Relaxed point defects in BaSeO3 (P21/m)

Each is one defect in a periodic cell, named by the atoms that it adds and removes. Nearby atoms may have rearranged, and its site needn't be the most stable one. Unless it was free, the lattice is the bulk crystal's, which may come from another functional.

Se in place of one Ba atom (Ba11O36Se13, charge +2), loosely relaxed in r2SCAN:
60
Lattice="-7.0984 5.6601 -6.1615 -7.0984 -5.6601 -6.1615 -7.0069 5.6601 6.9789" pbc="T T T"
Ba -11.972 -1.148 -10.366
O -11.639 2.815 -8.136
O -11.73 -0.12 -7.855
Ba -9.392 1.362 -7.922
O -16.205 2.75 -7.515
Se -14.774 1.667 -7.166
Se -12.039 3.925 -6.951
Se -11.834 -1.492 -6.882
O -8.846 4.269 -6.874
O -8.794 -1.414 -6.842
O -13.768 3.619 -6.701
Se -16.477 4.334 -6.536
O -18.124 4.151 -6.33
O -14.897 1.411 -5.514
Se -7.094 -4.184 -5.185
O -9.962 1.433 -5.136
Se -6.869 1.47 -5.085
Se -11.651 1.432 -4.847
Ba -9.454 -1.404 -4.165
O -7.232 5.749 -4.236
O -7.239 -2.907 -4.079
O -7.019 0.13 -4.084
Ba -9.478 4.299 -4.142
O -7.086 2.77 -4.039
O -11.825 0.097 -3.788
Ba -14.155 4.234 -3.799
O -11.869 5.745 -3.796
O -11.829 2.726 -3.736
O -16.721 2.788 -3.612
O -16.556 5.779 -3.458
O -4.595 2.895 -1.877
Ba -2.357 1.357 -1.727
O -4.93 -0.264 -1.638
O -9.252 -0.203 -1.605
Ba -6.973 1.533 -1.522
O -9.299 3.204 -1.532
O -8.939 5.884 -1.507
O -14.079 2.893 -1.369
Ba -11.726 1.417 -1.291
O -13.995 5.536 -1.305
Ba -11.802 7.088 -1.347
O -14.06 8.578 -1.311
Se -9.257 4.458 -0.411
O -6.393 4.034 -0.318
Se -14.148 4.193 -0.259
Se -14.185 9.914 -0.249
O -10.891 4.713 -0.081
O -2.972 1.399 0.943
O -7.627 1.233 1.175
Se -4.633 1.432 1.316
O -12.403 1.506 1.432
Se -9.291 1.36 1.546
Se -9.997 7.116 1.64
O -12.112 7.202 1.571
Ba -7.024 4.246 2.341
O -4.708 2.737 2.425
O -9.375 2.767 2.494
Ba -11.851 4.034 2.643
O -9.683 5.843 2.66
O -6.939 5.563 4.819

Se in place of one Ba atom (Ba11O36Se13, charge +3, atomic moments summing to 0.8 μB), loosely relaxed in r2SCAN:
60
Lattice="-7.0984 5.6601 -6.1615 -7.0984 -5.6601 -6.1615 -7.0069 5.6601 6.9789" pbc="T T T"
O -11.681 2.806 -8.173
O -11.793 -0.09 -7.922
Ba -9.39 1.396 -7.936
O -16.207 2.746 -7.513
Se -14.788 1.678 -7.168
Se -11.876 -1.46 -6.957
Se -12.053 3.92 -6.982
O -8.841 4.257 -6.862
O -8.83 -1.412 -6.832
O -13.782 3.642 -6.721
Se -16.474 4.333 -6.525
O -18.119 4.14 -6.316
O -14.885 1.436 -5.523
O -9.984 1.436 -5.152
Se -7.066 -4.201 -5.066
Se -6.853 1.468 -5.081
Se -11.672 1.432 -4.857
Ba -9.481 -1.367 -4.174
Ba -9.497 4.254 -4.161
O -7.03 0.125 -4.086
O -7.209 5.734 -4.139
O -7.239 -2.894 -4.027
O -7.076 2.766 -4.032
O -11.841 0.096 -3.799
Ba -14.154 4.254 -3.792
O -11.842 5.749 -3.815
O -11.845 2.725 -3.745
O -16.68 2.766 -3.615
Ba -18.934 4.429 -3.477
O -16.569 5.776 -3.467
O -4.592 2.905 -1.896
O -4.911 -0.26 -1.654
Ba -2.338 1.336 -1.718
O -9.271 -0.208 -1.6
O -9.289 3.204 -1.552
Ba -6.988 1.484 -1.522
O -8.956 5.889 -1.49
Ba -11.811 7.077 -1.359
Ba -11.733 1.44 -1.306
O -14.088 2.888 -1.321
O -14.018 5.535 -1.301
O -14.048 8.586 -1.304
Se -9.257 4.446 -0.414
O -6.392 4.042 -0.307
Se -14.179 4.208 -0.24
Se -14.178 9.907 -0.229
O -10.897 4.679 -0.094
O -2.928 1.41 0.934
O -7.641 1.267 1.175
Se -4.596 1.43 1.294
O -12.422 1.493 1.455
Se -9.299 1.381 1.563
Se -9.946 7.101 1.624
O -12.094 7.184 1.598
O -4.692 2.741 2.392
Ba -7.026 4.228 2.371
O -9.388 2.769 2.537
Ba -11.821 4.106 2.638
O -9.615 5.826 2.634
O -6.929 5.575 4.866

Se in place of one Ba atom (Ba11O36Se13, charge +1, atomic moments summing to 0.8 μB), loosely relaxed in r2SCAN:
60
Lattice="-7.0984 5.6601 -6.1615 -7.0984 -5.6601 -6.1615 -7.0069 5.6601 6.9789" pbc="T T T"
O -14.244 0.091 -10.429
O -11.628 2.856 -8.184
Ba -9.437 1.343 -7.964
O -11.802 -0.15 -7.9
O -16.201 2.737 -7.507
Se -14.672 1.69 -7.327
Se -12.028 3.977 -7.009
Se -11.858 -1.509 -6.901
O -8.795 -1.437 -6.849
O -13.763 3.707 -6.839
O -8.856 4.303 -6.849
Se -16.456 4.275 -6.512
O -18.1 4.073 -6.263
O -14.546 1.356 -5.746
Se -7.045 -4.153 -5.182
O -9.992 1.411 -5.141
Se -7.169 1.467 -5.11
Se -11.67 1.444 -4.845
Ba -9.468 -1.421 -4.167
O -7.211 -2.897 -4.052
O -7.187 0.121 -4.061
Ba -9.46 4.349 -4.12
O -7.251 2.762 -3.997
O -11.864 0.115 -3.779
Ba -14.152 4.257 -3.794
O -11.822 2.75 -3.739
O -11.865 5.765 -3.74
O -16.469 2.773 -3.465
O -16.617 5.751 -3.495
Ba -18.991 4.321 -3.442
O -4.595 2.866 -1.881
O -4.86 -0.209 -1.685
Ba -2.296 1.379 -1.672
O -9.302 -0.24 -1.574
Ba -7.003 1.494 -1.552
O -8.916 5.854 -1.584
O -9.311 3.203 -1.505
O -13.98 -0.098 -1.271
Ba -11.704 1.442 -1.278
O -14.011 2.92 -1.336
O -14.036 5.554 -1.324
O -14.122 8.583 -1.328
Ba -11.82 7.11 -1.235
Se -9.217 4.503 -0.427
O -6.398 3.967 -0.309
Se -14.142 4.232 -0.249
Se -14.194 9.886 -0.224
O -10.852 4.762 -0.071
O -2.984 1.432 0.995
O -7.669 1.221 1.162
Se -4.649 1.447 1.367
O -12.37 1.592 1.411
O -12.538 7.192 1.414
Se -9.335 1.356 1.535
Se -9.832 7.055 1.814
Ba -7.056 4.246 2.355
O -9.412 2.747 2.504
O -4.73 2.748 2.476
Ba -11.861 4.185 2.603
O -9.421 5.733 2.81
